Relaxed surfaces of Be2Ge2AsP3 (C2)

Miller indices refer to the conventional cell with roughly a = 11.7 Å, b = 5.2 Å, c = 5.2 Å, beta = 116.5°. A slab's termination, or an adsorbate's site, needn't be the most stable one. Unless it was free, the lattice is the bulk crystal's, which may come from another functional.

A (30-1) slab (5 As, 10 Be, 10 Ge and 15 P atoms), relaxed in r2SCAN:
40
Lattice="5.2349 0 0 0 14.8478 0 0 0 21.4965" pbc="T T F"
As 1.177 7.38 6.794
P 1.39 0.007 6.86
P 1.275 3.564 6.88
P 1.279 11.157 6.882
Be 2.293 13.02 7.344
Be 2.384 1.803 7.411
Ge 2.354 5.394 7.46
Ge 2.423 9.271 7.469
Ge 0.169 0.046 8.765
P 4.047 1.95 8.754
Be 0.099 3.706 8.778
P 4.158 5.542 8.892
Be 0.063 7.376 8.936
Ge 0.082 11.122 8.897
As 3.856 13.024 8.873
P 4.056 9.151 9.044
Ge 2.755 1.829 10.703
As 1.227 3.703 10.748
P 1.373 7.471 10.679
Be 2.625 9.252 10.733
P 1.512 11.127 10.748
Ge 2.755 5.577 10.794
Be 2.625 13.002 10.764
P 1.373 14.782 10.818
P 4.056 13.103 12.452
Be 0.063 0.03 12.561
P 4.158 1.864 12.604
As 3.856 9.23 12.623
Ge 0.082 11.132 12.599
Be 0.099 3.7 12.718
P 4.047 5.456 12.743
Ge 0.169 7.36 12.731
Ge 2.354 2.012 14.037
Ge 2.423 12.983 14.027
Be 2.384 5.603 14.085
Be 2.293 9.233 14.153
P 1.275 3.842 14.616
P 1.39 7.399 14.637
P 1.279 11.096 14.615
As 1.177 0.026 14.703

A (30-1) slab with CO added as an adsorbate (10 As, 20 Be, 1 C, 20 Ge, 1 O and 30 P atoms), relaxed in r2SCAN with the first 48 atoms held:
82
Lattice="10.4698 0 0 0 14.8478 0 0 0 21.4965" pbc="T T F"
As 1.177 7.38 5.544
As 6.412 7.38 5.544
P 1.39 0.007 5.61
P 6.625 0.007 5.61
P 1.275 3.564 5.63
P 6.51 3.564 5.63
P 1.279 11.157 5.632
P 6.514 11.157 5.632
Be 2.293 13.02 6.094
Be 7.528 13.02 6.094
Be 2.384 1.803 6.161
Be 7.619 1.803 6.161
Ge 2.354 5.394 6.21
Ge 7.589 5.394 6.21
Ge 2.423 9.271 6.219
Ge 7.657 9.271 6.219
Ge 0.169 0.046 7.515
Ge 5.404 0.046 7.515
P 4.047 1.95 7.504
P 9.281 1.95 7.504
Be 0.099 3.706 7.528
Be 5.334 3.706 7.528
P 4.158 5.542 7.642
P 9.393 5.542 7.642
Ge 0.082 11.122 7.647
Ge 5.317 11.122 7.647
As 3.856 13.024 7.623
As 9.091 13.024 7.623
Be 0.063 7.376 7.686
Be 5.298 7.376 7.686
P 4.056 9.151 7.794
P 9.291 9.151 7.794
P 1.373 7.471 9.429
P 6.608 7.471 9.429
Ge 2.755 1.829 9.453
Ge 7.99 1.829 9.453
As 1.227 3.703 9.498
As 6.461 3.703 9.498
Ge 2.755 5.577 9.544
Ge 7.99 5.577 9.544
Be 2.625 9.252 9.483
Be 7.86 9.252 9.483
P 1.512 11.127 9.498
P 6.746 11.127 9.498
Be 2.625 13.002 9.514
Be 7.86 13.002 9.514
P 1.373 14.782 9.568
P 6.608 14.782 9.568
P 4.052 13.1 11.208
P 9.297 13.096 11.204
Be 0.06 0.029 11.309
Be 5.294 0.028 11.308
Ge 5.305 11.12 11.344
P 4.157 1.864 11.354
P 9.392 1.865 11.354
As 3.823 9.226 11.372
As 9.102 9.229 11.373
Ge 0.097 11.127 11.356
Be 0.096 3.703 11.468
Be 5.331 3.701 11.468
P 4.044 5.458 11.495
P 9.284 5.464 11.495
Ge 0.185 7.364 11.483
Ge 5.394 7.371 11.472
Ge 2.349 2.013 12.78
Ge 7.587 2.014 12.785
Be 2.381 5.6 12.845
Be 7.614 5.607 12.833
Ge 2.417 12.988 12.786
Ge 7.655 12.984 12.77
Be 7.532 9.232 12.895
Be 2.483 9.24 13.154
As 1.171 0.032 13.45
As 6.41 0.026 13.448
P 1.271 3.841 13.366
P 6.509 3.844 13.366
P 1.375 7.381 13.41
P 6.615 7.405 13.382
P 1.28 11.104 13.373
P 6.516 11.093 13.354
C 3.41 9.201 14.632
O 3.883 9.127 15.654

A (30-1) slab with CO added as an adsorbate (10 As, 20 Be, 1 C, 20 Ge, 1 O and 30 P atoms), relaxed in r2SCAN with the first 48 atoms held:
82
Lattice="10.4698 0 0 0 14.8478 0 0 0 21.4965" pbc="T T F"
As 1.177 7.38 5.544
As 6.412 7.38 5.544
P 1.39 0.007 5.61
P 6.625 0.007 5.61
P 1.275 3.564 5.63
P 6.51 3.564 5.63
P 1.279 11.157 5.632
P 6.514 11.157 5.632
Be 2.293 13.02 6.094
Be 7.528 13.02 6.094
Be 2.384 1.803 6.161
Be 7.619 1.803 6.161
Ge 2.354 5.394 6.21
Ge 7.589 5.394 6.21
Ge 2.423 9.271 6.219
Ge 7.657 9.271 6.219
Ge 0.169 0.046 7.515
Ge 5.404 0.046 7.515
P 4.047 1.95 7.504
P 9.281 1.95 7.504
Be 0.099 3.706 7.528
Be 5.334 3.706 7.528
P 4.158 5.542 7.642
P 9.393 5.542 7.642
Ge 0.082 11.122 7.647
Ge 5.317 11.122 7.647
As 3.856 13.024 7.623
As 9.091 13.024 7.623
Be 0.063 7.376 7.686
Be 5.298 7.376 7.686
P 4.056 9.151 7.794
P 9.291 9.151 7.794
P 1.373 7.471 9.429
P 6.608 7.471 9.429
Ge 2.755 1.829 9.453
Ge 7.99 1.829 9.453
As 1.227 3.703 9.498
As 6.461 3.703 9.498
Ge 2.755 5.577 9.544
Ge 7.99 5.577 9.544
Be 2.625 9.252 9.483
Be 7.86 9.252 9.483
P 1.512 11.127 9.498
P 6.746 11.127 9.498
Be 2.625 13.002 9.514
Be 7.86 13.002 9.514
P 1.373 14.782 9.568
P 6.608 14.782 9.568
P 4.025 13.115 11.221
P 9.296 13.111 11.2
Be 0.114 0.014 11.336
Be 5.269 0.062 11.282
Ge 5.305 11.164 11.347
P 9.392 1.838 11.37
P 4.097 1.87 11.365
Be 10.465 3.708 11.366
As 3.858 9.248 11.369
As 9.086 9.237 11.37
Ge 0.083 11.136 11.353
Be 5.324 3.655 11.461
P 4.084 5.471 11.468
P 9.261 5.478 11.499
Ge 0.164 7.373 11.47
Ge 5.419 7.395 11.477
Ge 7.561 1.998 12.783
Be 7.59 5.617 12.833
Be 2.473 5.796 12.799
Ge 2.381 12.997 12.819
Ge 7.661 12.987 12.77
Be 7.524 9.238 12.903
Be 2.291 9.254 12.897
P 1.589 3.753 12.971
As 1.207 0.044 13.428
As 6.389 0.017 13.445
P 6.51 3.847 13.362
P 1.361 7.432 13.414
P 6.607 7.409 13.403
P 1.261 11.079 13.363
P 6.516 11.101 13.357
Ge 3.064 1.747 13.518
C 0.615 4 14.33
O 10.407 4.167 15.24

A (30-1) slab with CO added as an adsorbate (10 As, 20 Be, 1 C, 20 Ge, 1 O and 30 P atoms), relaxed in r2SCAN with the first 48 atoms held:
82
Lattice="10.4698 0 0 0 14.8478 0 0 0 21.4965" pbc="T T F"
As 1.177 7.38 5.544
As 6.412 7.38 5.544
P 1.39 0.007 5.61
P 6.625 0.007 5.61
P 1.275 3.564 5.63
P 6.51 3.564 5.63
P 1.279 11.157 5.632
P 6.514 11.157 5.632
Be 2.293 13.02 6.094
Be 7.528 13.02 6.094
Be 2.384 1.803 6.161
Be 7.619 1.803 6.161
Ge 2.354 5.394 6.21
Ge 7.589 5.394 6.21
Ge 2.423 9.271 6.219
Ge 7.657 9.271 6.219
Ge 0.169 0.046 7.515
Ge 5.404 0.046 7.515
P 4.047 1.95 7.504
P 9.281 1.95 7.504
Be 0.099 3.706 7.528
Be 5.334 3.706 7.528
P 4.158 5.542 7.642
P 9.393 5.542 7.642
Ge 0.082 11.122 7.647
Ge 5.317 11.122 7.647
As 3.856 13.024 7.623
As 9.091 13.024 7.623
Be 0.063 7.376 7.686
Be 5.298 7.376 7.686
P 4.056 9.151 7.794
P 9.291 9.151 7.794
P 1.373 7.471 9.429
P 6.608 7.471 9.429
Ge 2.755 1.829 9.453
Ge 7.99 1.829 9.453
As 1.227 3.703 9.498
As 6.461 3.703 9.498
Ge 2.755 5.577 9.544
Ge 7.99 5.577 9.544
Be 2.625 9.252 9.483
Be 7.86 9.252 9.483
P 1.512 11.127 9.498
P 6.746 11.127 9.498
Be 2.625 13.002 9.514
Be 7.86 13.002 9.514
P 1.373 14.782 9.568
P 6.608 14.782 9.568
P 4.036 13.099 11.168
P 9.306 13.109 11.207
Be 0.086 0.044 11.339
Be 5.285 0.018 11.302
Ge 5.304 11.142 11.33
P 4.155 1.861 11.358
P 9.392 1.869 11.356
As 3.855 9.229 11.374
As 9.091 9.243 11.377
Ge 0.096 11.133 11.362
Be 0.097 3.707 11.469
Be 5.331 3.697 11.466
P 4.045 5.454 11.494
P 9.278 5.461 11.493
Ge 0.165 7.365 11.482
Ge 5.403 7.359 11.479
Ge 2.356 2.009 12.8
Ge 7.585 2.032 12.782
Be 2.377 5.598 12.83
Be 7.617 5.613 12.838
Ge 7.664 12.995 12.769
Be 2.295 9.218 12.908
Be 7.517 9.235 12.903
Ge 2.531 12.96 12.889
P 6.502 11.116 13.35
As 6.41 0.031 13.435
P 1.268 3.842 13.366
P 6.503 3.853 13.373
P 1.383 7.39 13.391
P 6.616 7.405 13.394
P 1.279 11.07 13.376
As 1.18 0.036 13.458
C 3.723 12.866 14.667
O 3.967 12.868 15.768

A (30-1) slab with CO added as an adsorbate (10 As, 20 Be, 1 C, 20 Ge, 1 O and 30 P atoms), relaxed in r2SCAN with the first 48 atoms held:
82
Lattice="10.4698 0 0 0 14.8478 0 0 0 21.4965" pbc="T T F"
As 1.177 7.38 5.544
As 6.412 7.38 5.544
P 1.39 0.007 5.61
P 6.625 0.007 5.61
P 1.275 3.564 5.63
P 6.51 3.564 5.63
P 1.279 11.157 5.632
P 6.514 11.157 5.632
Be 2.293 13.02 6.094
Be 7.528 13.02 6.094
Be 2.384 1.803 6.161
Be 7.619 1.803 6.161
Ge 2.354 5.394 6.21
Ge 7.589 5.394 6.21
Ge 2.423 9.271 6.219
Ge 7.657 9.271 6.219
Ge 0.169 0.046 7.515
Ge 5.404 0.046 7.515
P 4.047 1.95 7.504
P 9.281 1.95 7.504
Be 0.099 3.706 7.528
Be 5.334 3.706 7.528
P 4.158 5.542 7.642
P 9.393 5.542 7.642
Ge 0.082 11.122 7.647
Ge 5.317 11.122 7.647
As 3.856 13.024 7.623
As 9.091 13.024 7.623
Be 0.063 7.376 7.686
Be 5.298 7.376 7.686
P 4.056 9.151 7.794
P 9.291 9.151 7.794
P 1.373 7.471 9.429
P 6.608 7.471 9.429
Ge 2.755 1.829 9.453
Ge 7.99 1.829 9.453
As 1.227 3.703 9.498
As 6.461 3.703 9.498
Ge 2.755 5.577 9.544
Ge 7.99 5.577 9.544
Be 2.625 9.252 9.483
Be 7.86 9.252 9.483
P 1.512 11.127 9.498
P 6.746 11.127 9.498
Be 2.625 13.002 9.514
Be 7.86 13.002 9.514
P 1.373 14.782 9.568
P 6.608 14.782 9.568
P 4.059 13.103 11.199
P 9.29 13.102 11.204
Be 0.061 0.03 11.309
Be 5.297 0.031 11.309
Ge 0.079 11.129 11.349
Ge 5.319 11.132 11.35
P 4.157 1.865 11.354
P 9.392 1.865 11.355
As 3.86 9.23 11.37
As 9.081 9.23 11.381
Be 0.098 3.7 11.468
Be 5.333 3.7 11.467
P 4.048 5.457 11.491
P 9.282 5.457 11.494
Ge 0.167 7.364 11.48
Ge 5.407 7.359 11.48
Ge 2.353 2.013 12.785
Ge 7.586 2.012 12.784
Be 2.386 5.602 12.834
Be 7.617 5.604 12.835
Ge 2.426 12.988 12.771
Ge 7.654 12.984 12.777
Be 2.299 9.234 12.899
Be 7.555 9.235 12.962
As 1.176 0.026 13.449
As 6.408 0.027 13.45
P 1.275 3.843 13.367
P 6.509 3.842 13.366
P 1.395 7.4 13.384
P 6.619 7.396 13.389
P 1.29 11.099 13.358
P 6.51 11.1 13.364
O 8.952 9.288 15.18
C 9.784 9.029 15.9

A (30-1) slab (10 As, 20 Be, 20 Ge and 30 P atoms), relaxed in HSE06+D4 with the first 48 atoms held:
80
Lattice="10.4698 0 0 0 14.8478 0 0 0 21.4965" pbc="T T F"
As 1.177 7.38 5.544
As 6.412 7.38 5.544
P 1.39 0.007 5.61
P 6.625 0.007 5.61
P 1.275 3.564 5.63
P 6.51 3.564 5.63
P 1.279 11.157 5.632
P 6.514 11.157 5.632
Be 2.293 13.02 6.094
Be 7.528 13.02 6.094
Be 2.384 1.803 6.161
Be 7.619 1.803 6.161
Ge 2.354 5.394 6.21
Ge 7.589 5.394 6.21
Ge 2.423 9.271 6.219
Ge 7.657 9.271 6.219
Ge 0.169 0.046 7.515
Ge 5.404 0.046 7.515
P 4.047 1.95 7.504
P 9.281 1.95 7.504
Be 0.099 3.706 7.528
Be 5.334 3.706 7.528
P 4.158 5.542 7.642
P 9.393 5.542 7.642
Ge 0.082 11.122 7.647
Ge 5.317 11.122 7.647
As 3.856 13.024 7.623
As 9.091 13.024 7.623
Be 0.063 7.376 7.686
Be 5.298 7.376 7.686
P 4.056 9.151 7.794
P 9.291 9.151 7.794
P 1.373 7.471 9.429
P 6.608 7.471 9.429
Ge 2.755 1.829 9.453
Ge 7.99 1.829 9.453
As 1.227 3.703 9.498
As 6.461 3.703 9.498
Ge 2.755 5.577 9.544
Ge 7.99 5.577 9.544
Be 2.625 9.252 9.483
Be 7.86 9.252 9.483
P 1.512 11.127 9.498
P 6.746 11.127 9.498
Be 2.625 13.002 9.514
Be 7.86 13.002 9.514
P 1.373 14.782 9.568
P 6.608 14.782 9.568
P 4.077 13.105 11.15
P 9.312 13.105 11.15
Be 0.062 0.031 11.28
Be 5.297 0.031 11.28
P 4.18 1.861 11.318
P 9.415 1.861 11.318
As 3.863 9.226 11.338
As 9.097 9.226 11.338
Ge 0.071 11.129 11.31
Ge 5.306 11.129 11.31
Be 0.09 3.7 11.437
Be 5.325 3.7 11.437
P 4.056 5.455 11.468
P 9.291 5.455 11.468
Ge 0.168 7.357 11.451
Ge 5.403 7.357 11.451
Ge 2.357 2.013 12.706
Ge 7.592 2.013 12.706
Ge 2.416 12.99 12.674
Ge 7.65 12.99 12.674
Be 2.385 5.607 12.785
Be 7.62 5.607 12.785
Be 2.29 9.238 12.842
Be 7.525 9.238 12.842
P 1.287 3.84 13.296
P 6.522 3.84 13.296
P 1.412 7.405 13.334
P 6.647 7.405 13.334
P 1.293 11.107 13.297
P 6.528 11.107 13.297
As 1.175 0.028 13.373
As 6.41 0.028 13.373

A (30-1) slab with CO added as an adsorbate (10 As, 20 Be, 1 C, 20 Ge, 1 O and 30 P atoms), relaxed in HSE06+D4 with the first 48 atoms held:
82
Lattice="10.4698 0 0 0 14.8478 0 0 0 21.4965" pbc="T T F"
As 1.177 7.38 5.544
As 6.412 7.38 5.544
P 1.39 0.007 5.61
P 6.625 0.007 5.61
P 1.275 3.564 5.63
P 6.51 3.564 5.63
P 1.279 11.157 5.632
P 6.514 11.157 5.632
Be 2.293 13.02 6.094
Be 7.528 13.02 6.094
Be 2.384 1.803 6.161
Be 7.619 1.803 6.161
Ge 2.354 5.394 6.21
Ge 7.589 5.394 6.21
Ge 2.423 9.271 6.219
Ge 7.657 9.271 6.219
Ge 0.169 0.046 7.515
Ge 5.404 0.046 7.515
P 4.047 1.95 7.504
P 9.281 1.95 7.504
Be 0.099 3.706 7.528
Be 5.334 3.706 7.528
P 4.158 5.542 7.642
P 9.393 5.542 7.642
Ge 0.082 11.122 7.647
Ge 5.317 11.122 7.647
As 3.856 13.024 7.623
As 9.091 13.024 7.623
Be 0.063 7.376 7.686
Be 5.298 7.376 7.686
P 4.056 9.151 7.794
P 9.291 9.151 7.794
P 1.373 7.471 9.429
P 6.608 7.471 9.429
Ge 2.755 1.829 9.453
Ge 7.99 1.829 9.453
As 1.227 3.703 9.498
As 6.461 3.703 9.498
Ge 2.755 5.577 9.544
Ge 7.99 5.577 9.544
Be 2.625 9.252 9.483
Be 7.86 9.252 9.483
P 1.512 11.127 9.498
P 6.746 11.127 9.498
Be 2.625 13.002 9.514
Be 7.86 13.002 9.514
P 1.373 14.782 9.568
P 6.608 14.782 9.568
P 4.071 13.102 11.157
P 9.315 13.098 11.153
Be 0.058 0.03 11.279
Be 5.292 0.029 11.278
P 4.178 1.861 11.319
P 9.412 1.861 11.319
As 3.828 9.223 11.337
As 9.107 9.226 11.339
Ge 0.086 11.124 11.32
Ge 5.295 11.117 11.304
Be 0.086 3.702 11.437
Be 5.322 3.701 11.437
Ge 5.391 7.367 11.442
P 4.053 5.457 11.47
P 9.292 5.461 11.47
Ge 0.182 7.36 11.453
Ge 2.351 2.012 12.703
Ge 7.588 2.013 12.707
Ge 2.409 12.994 12.685
Ge 7.647 12.99 12.669
Be 2.382 5.601 12.794
Be 7.613 5.61 12.782
Be 7.527 9.237 12.836
Be 2.471 9.247 13.085
P 1.282 3.838 13.298
P 6.52 3.841 13.298
P 6.635 7.409 13.329
P 1.293 11.114 13.308
P 6.527 11.102 13.287
As 1.169 0.032 13.375
As 6.405 0.027 13.372
P 1.4 7.387 13.353
C 3.432 9.233 14.543
O 3.964 9.182 15.529
